Relaxed point defects in C2B5N5 (Pmma)

Each is one defect in a periodic cell, named by the atoms that it adds and removes. Nearby atoms may have rearranged, and its site needn't be the most stable one. Unless it was free, the lattice is the bulk crystal's, which may come from another functional.

C in place of one B atom (B119C49N120, charge +1), loosely relaxed in r2SCAN+rVV10:
288
Lattice="-6.572 0 8.6348 -6.572 0 -8.6348 0 -22.4636 0" pbc="T T T"
B -4.942 -18.747 -6.486
B -4.933 -16.235 -6.467
B -4.929 -13.735 -6.465
B -4.928 -11.234 -6.464
B -4.928 -8.732 -6.464
B -4.926 -6.229 -6.464
B -4.927 -3.724 -6.457
C -8.22 -21.248 -6.424
C -8.218 -1.215 -6.425
N -8.219 -20.009 -5.762
N -8.218 -17.494 -5.768
N -8.216 -14.985 -5.768
N -8.213 -12.482 -5.768
N -8.212 -9.979 -5.769
N -8.212 -7.476 -5.769
N -8.214 -4.967 -5.769
N -8.215 -2.452 -5.763
C -8.218 0.001 -5.681
C -4.94 -21.246 -5.139
N -4.94 -18.73 -5.057
C -4.934 -1.211 -5.123
N -4.934 -16.236 -5.034
N -4.93 -13.736 -5.027
N -4.929 -11.234 -5.025
N -4.929 -8.733 -5.024
N -4.927 -6.234 -5.024
N -4.927 -3.744 -5.024
C -4.936 -22.459 -4.422
B -8.223 -19.971 -4.312
B -4.941 -19.972 -4.338
B -8.222 -17.472 -4.329
B -4.937 -17.481 -4.322
B -8.219 -14.977 -4.328
B -4.932 -14.982 -4.31
B -8.215 -12.479 -4.329
B -4.93 -12.483 -4.306
B -8.214 -9.98 -4.329
B -4.93 -9.983 -4.305
B -8.213 -7.483 -4.329
B -4.929 -7.485 -4.305
B -8.214 -4.989 -4.33
B -4.928 -4.991 -4.303
B -8.215 -2.492 -4.313
B -4.93 -2.496 -4.323
C -8.219 0.001 -4.226
N -8.225 -18.718 -3.612
N -8.223 -16.228 -3.609
N -8.218 -13.731 -3.61
N -8.215 -11.231 -3.61
N -8.214 -8.731 -3.61
N -8.214 -6.233 -3.61
N -8.216 -3.743 -3.612
C -8.222 -21.251 -3.518
C -8.216 -1.21 -3.519
C -4.936 -22.461 -2.965
N -4.939 -20.011 -2.89
N -4.936 -17.5 -2.883
N -4.932 -14.99 -2.872
N -4.931 -12.486 -2.866
N -4.931 -9.982 -2.865
N -4.93 -7.477 -2.865
N -4.929 -4.967 -2.865
N -4.931 -2.452 -2.876
C -4.937 -21.247 -2.222
B -8.224 -18.745 -2.177
B -4.937 -18.748 -2.153
B -8.223 -16.236 -2.169
B -4.933 -16.242 -2.157
B -8.218 -13.732 -2.17
B -8.216 -11.23 -2.171
B -8.215 -8.728 -2.171
B -8.214 -6.225 -2.171
B -8.214 -3.717 -2.177
C -4.933 -1.214 -2.217
C -8.222 -21.249 -2.107
C -1.648 -21.248 -2.107
B -11.506 -16.248 -2.148
B -11.503 -13.741 -2.146
B -4.931 -13.736 -2.148
B -11.502 -11.236 -2.145
B -4.931 -11.233 -2.146
B -11.502 -8.731 -2.145
B -4.931 -8.73 -2.145
B -11.5 -6.224 -2.145
B -4.929 -6.225 -2.145
B -11.5 -3.713 -2.137
B -4.929 -3.717 -2.139
C -8.216 -1.215 -2.107
C -1.65 -1.216 -2.107
N -8.229 -17.495 -1.451
N -1.642 -17.494 -1.451
N -8.221 -14.986 -1.451
N -1.643 -14.985 -1.451
N -8.217 -12.482 -1.452
N -1.643 -12.482 -1.452
N -8.216 -9.98 -1.452
N -1.643 -9.979 -1.452
N -8.215 -7.476 -1.452
N -1.645 -7.476 -1.451
N -8.214 -4.967 -1.452
N -1.647 -4.968 -1.452
N -8.229 -20.009 -1.444
N -1.643 -20.008 -1.444
N -8.217 -2.452 -1.445
N -1.649 -2.453 -1.445
C -8.219 0.001 -1.363
C -1.65 0.001 -1.364
C -11.513 -21.212 -0.761
C -4.935 -21.25 -0.809
C -11.506 -1.192 -0.794
C -4.932 -1.208 -0.804
N -11.513 -18.786 -0.684
N -4.933 -18.719 -0.717
N -11.507 -16.265 -0.708
N -4.931 -16.232 -0.716
N -11.503 -13.752 -0.706
N -4.93 -13.735 -0.708
N -11.502 -11.242 -0.705
N -4.93 -11.233 -0.706
N -11.502 -8.734 -0.705
N -4.93 -8.732 -0.705
N -11.501 -6.229 -0.705
N -4.929 -6.232 -0.705
N -11.501 -3.732 -0.703
N -4.928 -3.742 -0.704
C -11.51 -22.457 -0.073
C -4.933 -22.46 -0.098
C -11.513 -19.997 -0.023
B -8.221 -19.971 0.006
B -4.934 -19.97 -0.015
B -1.65 -19.97 0.006
B -11.51 -17.495 0.024
B -8.222 -17.471 -0.011
B -4.931 -17.475 0.004
B -1.645 -17.47 -0.011
B -11.504 -14.999 0.012
B -8.217 -14.977 -0.011
B -4.929 -14.983 0.008
B -1.644 -14.976 -0.011
B -11.502 -12.493 0.011
B -8.215 -12.479 -0.012
B -4.929 -12.483 0.012
B -1.643 -12.479 -0.012
B -11.501 -9.987 0.011
B -8.214 -9.981 -0.012
B -4.929 -9.982 0.014
B -1.642 -9.981 -0.012
B -11.5 -7.483 0.011
B -8.212 -7.483 -0.012
B -4.928 -7.482 0.014
B -1.643 -7.483 -0.012
B -11.5 -4.985 0.013
B -8.212 -4.989 -0.013
B -4.927 -4.988 0.016
B -1.646 -4.99 -0.012
B -11.502 -2.484 -0.001
B -8.214 -2.493 0.005
B -4.928 -2.49 -0.006
B -1.65 -2.493 0.005
C -8.219 0 0.092
C -1.649 0 0.092
N -8.23 -18.718 0.706
N -1.637 -18.717 0.706
N -8.22 -16.228 0.709
N -1.642 -16.227 0.709
N -8.215 -13.731 0.707
N -1.642 -13.73 0.708
N -8.213 -11.231 0.707
N -1.641 -11.231 0.707
N -8.213 -8.731 0.707
N -1.641 -8.731 0.707
N -8.211 -6.233 0.707
N -1.643 -6.234 0.707
N -8.213 -3.744 0.705
N -1.646 -3.744 0.705
C -8.221 -21.251 0.799
C -1.648 -21.251 0.798
C -8.218 -1.211 0.799
C -1.647 -1.211 0.798
C -4.933 -22.46 1.36
N -11.511 -20.027 1.363
N -4.933 -20.009 1.438
N -11.508 -17.505 1.447
N -4.93 -17.497 1.445
N -11.503 -14.994 1.449
N -11.501 -2.454 1.446
N -4.927 -2.446 1.447
C -11.507 -0.004 1.36
N -4.927 -14.992 1.451
N -11.5 -12.489 1.45
N -4.926 -12.487 1.453
N -11.5 -9.984 1.451
N -4.926 -9.981 1.454
N -11.499 -7.479 1.451
N -4.926 -7.474 1.455
N -11.498 -4.97 1.451
N -4.925 -4.963 1.456
C -11.511 -21.259 2.086
C -4.935 -21.246 2.1
B -8.218 -18.745 2.143
B -1.648 -18.745 2.142
B -8.216 -16.235 2.149
B -1.645 -16.235 2.149
B -8.213 -13.731 2.147
B -1.643 -13.731 2.148
B -8.212 -11.229 2.147
B -1.64 -11.23 2.147
B -8.212 -8.728 2.146
B -1.64 -8.728 2.147
B -8.211 -6.225 2.147
B -1.642 -6.225 2.147
B -8.213 -3.718 2.141
B -1.644 -3.717 2.14
C -11.504 -1.226 2.107
C -4.93 -1.209 2.109
C -8.219 -21.248 2.211
B -4.932 -18.746 2.167
B -4.928 -16.242 2.17
B -4.926 -13.738 2.17
B -4.927 -11.233 2.172
B -4.926 -8.729 2.173
B -4.925 -6.222 2.174
B -4.925 -3.712 2.18
C -8.218 -1.215 2.211
N -8.22 -20.009 2.874
N -8.218 -17.494 2.866
N -8.214 -14.985 2.867
N -8.212 -12.482 2.866
N -8.212 -9.979 2.866
N -8.212 -7.476 2.866
N -8.212 -4.968 2.866
N -8.217 -2.452 2.872
C -8.219 0.001 2.954
C -4.937 -21.25 3.516
C -4.931 -1.201 3.524
N -4.934 -18.72 3.607
N -4.93 -16.238 3.614
N -4.927 -13.738 3.612
N -4.927 -11.235 3.613
N -4.926 -8.732 3.613
N -4.925 -6.229 3.615
N -4.925 -3.733 3.618
C -4.936 -22.453 4.231
B -8.219 -19.97 4.324
B -4.938 -19.97 4.295
B -8.218 -17.471 4.306
B -4.933 -17.482 4.331
B -8.215 -14.977 4.307
B -4.929 -14.985 4.33
B -8.213 -12.479 4.305
B -4.928 -12.485 4.33
B -8.214 -9.98 4.305
B -4.928 -9.984 4.332
B -8.214 -7.483 4.306
B -4.927 -7.482 4.332
B -8.215 -4.99 4.305
B -4.926 -4.984 4.332
B -8.219 -2.493 4.323
B -4.928 -2.482 4.317
C -8.22 0.001 4.41
N -8.218 -18.717 5.023
N -8.216 -16.228 5.025
N -8.214 -13.73 5.025
N -8.214 -11.23 5.025
N -8.215 -8.731 5.025
N -8.215 -6.234 5.025
N -8.217 -3.744 5.023
C -8.219 -21.251 5.117
C -8.221 -1.211 5.116
C -4.938 -22.438 5.696
N -4.94 -20.011 5.758
N -4.937 -17.513 5.783
N -4.932 -14.999 5.773
N -4.93 -12.491 5.771
N -4.93 -9.984 5.772
N -4.929 -7.476 5.772
N -4.928 -4.962 5.773
N -4.93 -2.435 5.775
C -4.936 -21.222 6.434
C -4.932 -1.201 6.427
B -4.938 -18.767 6.485
B -8.22 -18.744 6.458
B -8.217 -16.235 6.465
B -8.216 -13.731 6.465
B -8.215 -11.23 6.464
B -8.216 -8.729 6.464
B -8.217 -6.226 6.464
B -8.22 -3.718 6.458

C in place of one B atom (B119C49N120, charge -1), loosely relaxed in r2SCAN+rVV10:
288
Lattice="-6.572 0 8.6348 -6.572 0 -8.6348 0 -22.4636 0" pbc="T T T"
C -4.974 -21.237 -6.535
B -8.089 -18.747 -6.518
B -5.058 -18.731 -6.486
B -5.056 -16.254 -6.493
B -8.089 -16.239 -6.51
B -4.972 -13.748 -6.473
B -4.934 -11.241 -6.47
B -4.926 -8.733 -6.468
B -4.924 -6.222 -6.468
B -4.925 -3.708 -6.463
C -8.219 -21.244 -6.426
C -8.228 -1.211 -6.425
N -8.214 -20.009 -5.767
N -8.128 -17.495 -5.773
N -8.208 -14.987 -5.77
N -8.227 -12.483 -5.767
N -8.219 -9.981 -5.767
N -8.212 -7.478 -5.767
N -8.213 -4.969 -5.768
N -8.222 -2.453 -5.761
C -8.229 0.001 -5.682
C -4.953 -21.246 -5.122
C -4.933 -1.204 -5.117
N -4.955 -18.71 -5.044
N -4.953 -16.237 -5.045
N -4.942 -13.736 -5.031
N -4.933 -11.235 -5.029
N -4.928 -8.734 -5.027
N -4.925 -6.234 -5.028
N -4.925 -3.742 -5.027
C -4.936 -22.454 -4.412
B -8.239 -19.971 -4.32
B -4.939 -19.962 -4.336
B -8.211 -17.476 -4.345
B -4.938 -17.475 -4.318
B -8.236 -14.985 -4.335
B -4.932 -14.99 -4.321
B -8.231 -12.486 -4.329
B -4.932 -12.49 -4.312
B -8.218 -9.984 -4.327
B -4.931 -9.987 -4.31
B -8.211 -7.483 -4.327
B -4.928 -7.484 -4.31
B -8.211 -4.987 -4.328
B -4.926 -4.984 -4.309
B -8.218 -2.489 -4.312
B -4.928 -2.485 -4.327
C -8.231 0.001 -4.229
N -8.242 -18.72 -3.618
N -8.241 -16.231 -3.614
N -8.244 -13.733 -3.61
N -8.225 -11.232 -3.609
N -8.213 -8.732 -3.609
N -8.21 -6.235 -3.608
N -8.213 -3.745 -3.61
C -8.243 -21.252 -3.521
C -8.222 -1.21 -3.519
C -4.928 -22.461 -2.956
N -4.916 -20.003 -2.882
N -4.904 -17.495 -2.875
N -4.908 -14.991 -2.876
N -4.925 -12.486 -2.871
N -4.932 -9.983 -2.869
N -4.93 -7.477 -2.868
N -4.928 -4.967 -2.869
N -4.929 -2.449 -2.876
C -4.919 -21.242 -2.218
B -8.26 -18.747 -2.185
B -8.259 -16.243 -2.176
B -4.89 -16.243 -2.153
B -8.245 -13.739 -2.171
B -4.911 -13.741 -2.155
B -8.225 -11.235 -2.169
B -4.928 -11.237 -2.15
B -1.649 -11.239 -2.167
B -8.214 -8.73 -2.168
B -4.931 -8.732 -2.15
B -11.499 -6.223 -2.15
B -8.21 -6.223 -2.168
B -4.929 -6.223 -2.151
B -8.213 -3.713 -2.175
C -4.928 -1.21 -2.209
C -8.244 -21.248 -2.11
C -1.607 -21.237 -2.102
B -4.894 -18.743 -2.145
B -11.504 -11.242 -2.148
B -11.5 -8.734 -2.149
B -11.499 -3.708 -2.143
B -4.928 -3.71 -2.145
C -8.223 -1.213 -2.109
C -1.648 -1.208 -2.105
N -8.266 -17.497 -1.455
N -1.329 -17.496 -1.47
N -8.256 -14.989 -1.453
N -1.532 -14.988 -1.451
N -8.234 -12.484 -1.451
N -8.218 -9.981 -1.45
N -8.211 -7.477 -1.45
N -8.21 -4.968 -1.45
C -1.638 -22.459 -1.362
N -8.257 -20.01 -1.448
N -1.532 -20.008 -1.446
N -1.641 -12.485 -1.45
N -1.652 -9.982 -1.449
N -1.646 -7.478 -1.449
N -1.648 -4.968 -1.45
N -8.217 -2.453 -1.443
N -1.653 -2.451 -1.442
C -8.232 0 -1.364
C -11.518 -21.23 -0.801
C -4.914 -21.247 -0.805
C -11.5 -1.198 -0.796
C -4.928 -1.205 -0.798
N -11.753 -18.688 -0.688
N -4.88 -18.717 -0.709
N -11.751 -16.266 -0.693
N -4.877 -16.229 -0.712
N -11.533 -13.754 -0.707
N -4.907 -13.735 -0.713
N -11.501 -11.242 -0.708
N -4.928 -11.234 -0.709
N -11.498 -8.735 -0.709
N -4.931 -8.732 -0.709
N -11.497 -6.235 -0.71
N -4.928 -6.234 -0.71
N -11.497 -3.742 -0.708
N -4.928 -3.744 -0.709
C -4.922 -22.455 -0.092
C -11.509 -22.444 -0.092
B -8.26 -19.971 0.002
B -4.891 -19.968 -0.007
B -1.515 -19.952 0.015
B -11.62 -19.94 -0.006
C -12.254 -17.479 0.006
B -8.28 -17.476 -0.016
B -4.863 -17.474 0.01
B -0.854 -17.474 -0.012
B -11.632 -15.017 0.008
B -8.259 -14.984 -0.013
B -4.886 -14.984 0.009
B -1.503 -15.001 0
B -11.515 -12.501 0.008
B -8.233 -12.486 -0.01
B -4.917 -12.488 0.009
B -1.645 -12.491 -0.009
B -11.499 -9.99 0.009
B -8.217 -9.984 -0.01
B -4.929 -9.985 0.009
B -1.652 -9.986 -0.009
B -11.497 -7.485 0.01
B -8.21 -7.483 -0.01
B -4.929 -7.483 0.009
B -1.645 -7.484 -0.009
B -11.497 -4.985 0.01
B -8.209 -4.987 -0.01
B -4.927 -4.986 0.01
B -1.646 -4.987 -0.01
B -11.498 -2.483 -0.009
B -8.216 -2.489 0.007
B -4.928 -2.487 -0.009
B -1.654 -2.487 0.008
C -1.65 -22.457 0.094
C -8.232 0.002 0.091
N -8.27 -18.72 0.702
N -1.331 -18.731 0.711
N -8.269 -16.23 0.706
N -1.334 -16.216 0.716
N -8.245 -13.733 0.707
N -1.626 -13.734 0.708
N -8.222 -11.233 0.709
N -1.657 -11.233 0.709
N -8.212 -8.732 0.709
N -1.647 -8.733 0.709
N -8.208 -6.234 0.709
N -1.644 -6.235 0.709
N -8.211 -3.744 0.707
N -1.649 -3.745 0.708
C -8.243 -21.251 0.797
C -1.643 -21.246 0.798
C -8.222 -1.21 0.799
C -1.658 -1.209 0.799
C -11.519 -22.457 1.362
N -11.606 -20.007 1.443
N -4.899 -20.005 1.445
N -11.756 -17.493 1.412
N -11.609 -14.989 1.446
N -11.518 -12.49 1.447
N -11.499 -9.985 1.449
N -11.495 -4.965 1.45
N -11.498 -2.446 1.44
N -4.928 -2.45 1.441
C -4.922 0.002 1.365
N -4.882 -17.494 1.451
N -4.894 -14.99 1.45
N -4.918 -12.487 1.452
N -4.928 -9.982 1.45
N -11.496 -7.478 1.45
N -4.927 -7.477 1.45
N -4.926 -4.967 1.451
C -4.914 -21.243 2.106
B -8.262 -18.747 2.138
B -8.264 -16.242 2.146
B -8.244 -13.739 2.149
B -1.638 -13.741 2.145
B -8.223 -11.235 2.149
B -1.652 -11.236 2.149
B -8.212 -8.731 2.149
B -1.644 -8.731 2.149
B -8.209 -6.223 2.149
B -1.641 -6.224 2.149
B -8.213 -3.712 2.143
B -1.647 -3.713 2.143
C -11.507 -1.206 2.106
C -4.928 -1.211 2.11
C -8.239 -21.247 2.21
B -4.893 -18.744 2.18
B -4.891 -16.242 2.173
B -4.909 -13.742 2.172
B -4.925 -11.237 2.169
B -4.928 -8.731 2.169
B -4.926 -6.223 2.168
B -4.927 -3.71 2.175
C -8.223 -1.211 2.211
N -8.246 -20.009 2.871
N -8.257 -17.496 2.863
N -8.253 -14.988 2.866
N -8.231 -12.484 2.867
N -8.216 -9.981 2.868
N -8.21 -7.477 2.868
N -8.21 -4.968 2.868
N -8.217 -2.452 2.875
C -8.229 -22.461 2.955
C -4.921 -21.245 3.519
C -4.931 -1.203 3.522
N -4.919 -18.718 3.615
N -4.917 -16.233 3.613
N -4.917 -13.738 3.615
N -4.927 -11.236 3.609
N -4.928 -8.734 3.609
N -4.926 -6.234 3.609
N -4.928 -3.743 3.61
C -4.93 -22.454 4.229
B -8.223 -19.967 4.325
B -4.926 -19.965 4.322
B -8.223 -17.475 4.306
B -4.944 -17.477 4.339
B -8.231 -14.987 4.31
B -4.925 -14.992 4.338
B -8.225 -12.488 4.309
B -4.927 -12.489 4.33
B -8.218 -9.985 4.308
B -4.929 -9.987 4.328
B -8.213 -7.484 4.308
B -4.927 -7.484 4.328
B -8.214 -4.986 4.308
B -4.927 -4.986 4.328
B -8.219 -2.487 4.326
B -4.93 -2.485 4.31
C -8.221 -22.459 4.412
N -8.206 -18.717 5.021
N -8.207 -16.231 5.025
N -8.219 -13.733 5.026
N -8.221 -11.233 5.026
N -8.217 -8.733 5.027
N -8.214 -6.235 5.027
N -8.218 -3.744 5.026
C -8.204 -21.249 5.117
C -8.22 -1.21 5.117
C -4.933 -22.459 5.684
N -4.949 -19.997 5.776
N -5.014 -17.497 5.769
N -4.951 -15 5.781
N -4.935 -12.492 5.77
N -4.93 -9.986 5.769
N -4.928 -7.479 5.768
N -4.927 -4.966 5.768
N -4.928 -2.447 5.76
C -4.943 -21.238 6.425
C -4.929 -1.207 6.428
B -8.075 -18.727 6.464
B -5.049 -18.731 6.52
B -8.077 -16.258 6.474
B -5.047 -16.257 6.51
B -8.185 -13.748 6.471
B -4.951 -13.749 6.491
B -8.22 -8.732 6.467
B -8.217 -6.224 6.467
B -8.221 -3.711 6.461

N in place of one B atom (B119C48N121, charge +2), loosely relaxed in r2SCAN+rVV10:
288
Lattice="-6.572 0 8.6348 -6.572 0 -8.6348 0 -22.4636 0" pbc="T T T"
B -4.95 -18.729 -6.48
B -4.942 -16.228 -6.455
B -4.932 -13.735 -6.456
B -4.928 -11.236 -6.453
B -4.928 -8.735 -6.45
C -8.214 -21.248 -6.434
B -4.926 -6.234 -6.45
B -4.921 -3.731 -6.444
C -8.207 -1.219 -6.435
N -8.217 -20.01 -5.773
N -8.221 -17.495 -5.778
N -8.218 -14.986 -5.778
N -8.214 -12.483 -5.779
N -8.213 -9.98 -5.779
N -8.213 -7.477 -5.778
N -8.21 -4.969 -5.779
N -8.203 -2.454 -5.774
C -8.207 -0.001 -5.691
C -4.943 -21.238 -5.133
N -4.948 -18.733 -5.055
C -4.929 -1.213 -5.108
N -4.939 -16.236 -5.025
N -4.931 -13.738 -5.019
N -4.929 -11.236 -5.013
N -4.929 -8.734 -5.011
N -4.927 -6.235 -5.011
N -4.923 -3.745 -5.011
C -4.934 -22.456 -4.413
B -8.222 -19.97 -4.322
B -4.945 -19.968 -4.329
B -8.227 -17.47 -4.339
B -4.942 -17.477 -4.314
B -8.221 -14.976 -4.338
B -4.934 -14.979 -4.299
B -8.216 -12.479 -4.339
B -4.93 -12.484 -4.295
B -8.215 -9.982 -4.34
B -4.93 -9.985 -4.292
B -8.214 -7.486 -4.339
B -4.93 -7.488 -4.291
B -8.21 -4.994 -4.34
B -4.927 -4.997 -4.288
B -8.204 -2.497 -4.323
B -4.925 -2.504 -4.307
C -8.208 -0.002 -4.236
N -8.23 -18.719 -3.622
N -8.227 -16.229 -3.619
N -8.22 -13.732 -3.62
N -8.216 -11.232 -3.62
N -8.216 -8.732 -3.62
N -8.214 -6.235 -3.62
N -8.208 -3.745 -3.623
C -8.215 -21.252 -3.529
C -8.202 -1.214 -3.53
C -4.934 -22.456 -2.961
N -4.94 -20.009 -2.883
N -4.938 -17.502 -2.876
N -4.933 -14.99 -2.863
N -4.931 -12.486 -2.856
N -4.932 -9.983 -2.852
N -4.931 -7.478 -2.851
N -4.928 -4.968 -2.851
N -4.926 -2.453 -2.862
C -4.936 -21.242 -2.212
B -8.226 -18.743 -2.187
B -8.225 -16.234 -2.179
B -8.219 -13.731 -2.18
B -8.217 -11.231 -2.181
B -8.216 -8.731 -2.18
B -8.213 -6.229 -2.18
B -8.206 -3.723 -2.188
C -4.928 -1.217 -2.21
C -8.216 -21.249 -2.118
C -1.649 -21.247 -2.118
B -4.938 -18.744 -2.144
B -4.935 -16.239 -2.149
B -11.506 -13.743 -2.135
B -4.932 -13.734 -2.138
B -11.503 -11.238 -2.133
B -4.931 -11.234 -2.134
B -11.503 -8.732 -2.131
B -4.932 -8.733 -2.131
B -11.497 -6.225 -2.13
B -4.93 -6.23 -2.13
B -11.487 -3.715 -2.12
B -4.926 -3.723 -2.125
C -8.204 -1.219 -2.118
C -1.649 -1.219 -2.118
N -8.234 -20.009 -1.454
N -1.641 -20.009 -1.454
N -8.233 -17.495 -1.46
N -1.646 -17.495 -1.46
N -8.223 -14.987 -1.461
N -1.647 -14.986 -1.46
N -8.218 -12.483 -1.462
N -1.645 -12.483 -1.462
N -8.217 -9.981 -1.462
N -1.645 -9.98 -1.462
N -8.215 -7.477 -1.461
N -1.646 -7.477 -1.461
N -8.21 -4.969 -1.461
N -1.645 -4.969 -1.462
N -8.207 -2.455 -1.456
N -1.644 -2.454 -1.457
C -8.208 -0.002 -1.375
C -1.647 -0.001 -1.375
C -4.934 -21.248 -0.8
C -11.491 -1.184 -0.775
C -4.926 -1.208 -0.798
C -11.518 -21.194 -0.744
N -11.527 -18.807 -0.68
N -4.935 -18.719 -0.709
N -11.519 -16.283 -0.698
N -4.932 -16.233 -0.708
N -11.508 -13.758 -0.695
N -4.93 -13.733 -0.698
N -11.503 -11.243 -0.693
N -4.93 -11.233 -0.694
N -11.503 -8.734 -0.691
N -4.931 -8.732 -0.691
N -11.499 -6.227 -0.691
N -4.929 -6.232 -0.69
N -11.489 -3.728 -0.689
N -4.924 -3.739 -0.69
C -4.929 -22.46 -0.09
C -11.5 -22.453 -0.047
N -11.529 -20.028 -0.016
B -8.223 -19.969 -0.004
B -4.936 -19.967 -0.007
B -1.651 -19.969 -0.003
B -11.523 -17.507 0.038
B -8.224 -17.468 -0.021
B -4.934 -17.471 0.012
B -1.649 -17.468 -0.021
B -11.513 -15.004 0.019
B -8.218 -14.975 -0.021
B -4.93 -14.98 0.017
B -1.648 -14.975 -0.021
B -11.504 -12.495 0.021
B -8.214 -12.479 -0.022
B -4.929 -12.482 0.025
B -1.644 -12.479 -0.022
B -11.502 -9.989 0.024
B -8.214 -9.982 -0.022
B -4.93 -9.983 0.028
B -1.643 -9.982 -0.022
B -11.501 -7.485 0.025
B -8.213 -7.486 -0.021
B -4.929 -7.485 0.029
B -1.644 -7.486 -0.022
B -11.494 -4.987 0.028
B -8.209 -4.994 -0.023
B -4.925 -4.99 0.029
B -1.644 -4.994 -0.023
B -11.489 -2.486 0.013
B -8.206 -2.498 -0.006
B -4.922 -2.49 0.005
B -1.644 -2.498 -0.006
C -8.216 -0.002 0.08
C -1.642 -0.002 0.081
N -8.237 -18.718 0.696
N -1.636 -18.719 0.696
N -8.223 -16.228 0.699
N -1.645 -16.229 0.699
N -8.215 -13.731 0.698
N -1.644 -13.731 0.698
N -8.213 -11.232 0.697
N -1.642 -11.232 0.697
N -8.213 -8.732 0.697
N -1.642 -8.732 0.697
N -8.211 -6.235 0.698
N -1.643 -6.235 0.697
N -8.209 -3.745 0.695
N -1.64 -3.745 0.695
C -8.226 -21.251 0.788
C -1.64 -21.252 0.788
C -8.215 -1.214 0.787
C -1.637 -1.214 0.787
C -4.929 -22.456 1.367
N -11.52 -20.032 1.379
N -4.937 -20.008 1.446
C -11.505 -0.014 1.372
N -11.521 -17.5 1.453
N -4.934 -17.496 1.454
N -11.51 -14.997 1.454
N -4.928 -14.992 1.459
N -11.502 -12.491 1.46
N -4.926 -12.487 1.466
N -11.5 -9.986 1.464
N -4.927 -9.98 1.469
N -11.499 -7.48 1.464
N -4.926 -7.473 1.469
N -11.494 -4.97 1.465
N -4.921 -4.961 1.469
N -11.491 -2.455 1.459
N -4.919 -2.444 1.462
C -11.512 -21.261 2.095
C -4.934 -21.242 2.107
B -8.225 -18.742 2.133
B -1.65 -18.743 2.133
B -8.219 -16.233 2.139
B -1.649 -16.233 2.139
B -8.213 -13.73 2.137
B -1.645 -13.73 2.138
B -8.212 -11.23 2.136
B -1.642 -11.23 2.137
B -8.212 -8.731 2.137
B -1.641 -8.731 2.137
B -8.211 -6.229 2.137
B -1.641 -6.229 2.137
B -8.212 -3.722 2.13
B -1.638 -3.723 2.13
C -11.499 -1.237 2.125
C -4.922 -1.211 2.12
C -8.226 -21.246 2.2
B -4.938 -18.741 2.174
B -4.932 -16.239 2.178
B -4.927 -13.737 2.182
B -4.927 -11.233 2.186
B -4.927 -8.729 2.188
B -4.923 -6.223 2.188
B -4.918 -3.714 2.195
C -8.221 -1.219 2.199
N -8.23 -20.009 2.862
N -8.226 -17.494 2.857
N -8.217 -14.986 2.857
N -8.212 -12.482 2.856
N -8.212 -9.98 2.856
N -8.212 -7.477 2.856
N -8.213 -4.968 2.856
N -8.221 -2.453 2.861
C -8.226 0 2.944
C -4.938 -21.245 3.524
C -4.921 -1.199 3.538
N -4.944 -18.718 3.615
N -4.935 -16.238 3.624
N -4.927 -13.74 3.624
N -4.927 -11.236 3.626
N -4.927 -8.73 3.628
N -4.923 -6.226 3.629
N -4.915 -3.729 3.634
C -4.93 -22.449 4.243
B -8.227 -19.968 4.313
B -4.945 -19.965 4.3
B -8.225 -17.469 4.296
B -4.942 -17.479 4.337
B -8.218 -14.975 4.297
B -4.932 -14.984 4.341
B -8.214 -12.478 4.295
B -4.928 -12.486 4.343
B -8.214 -9.982 4.295
B -4.928 -9.984 4.345
B -8.215 -7.486 4.296
B -4.926 -7.482 4.346
B -8.215 -4.994 4.294
B -4.919 -4.985 4.348
B -8.22 -2.497 4.312
B -4.913 -2.481 4.327
C -8.225 0 4.399
N -8.226 -18.718 5.013
N -8.221 -16.228 5.016
N -8.217 -13.731 5.015
N -8.215 -11.231 5.015
N -8.216 -8.732 5.015
N -8.216 -6.234 5.015
N -8.216 -3.744 5.012
C -8.223 -21.25 5.106
C -8.222 -1.212 5.105
C -4.929 -22.431 5.71
N -4.949 -20.01 5.762
N -4.948 -17.518 5.794
N -4.937 -15.005 5.784
N -4.93 -12.493 5.784
N -4.931 -9.984 5.785
N -4.929 -7.474 5.786
N -4.92 -4.957 5.789
N -4.912 -2.424 5.793
C -4.94 -21.216 6.44
B -8.226 -18.741 6.448
B -8.218 -3.723 6.448
C -4.918 -1.205 6.447
B -4.951 -18.769 6.482
B -8.223 -16.233 6.455
B -4.944 -16.249 6.497
B -8.219 -13.73 6.455
B -8.216 -11.23 6.454
B -8.217 -8.731 6.454
B -8.218 -6.229 6.454
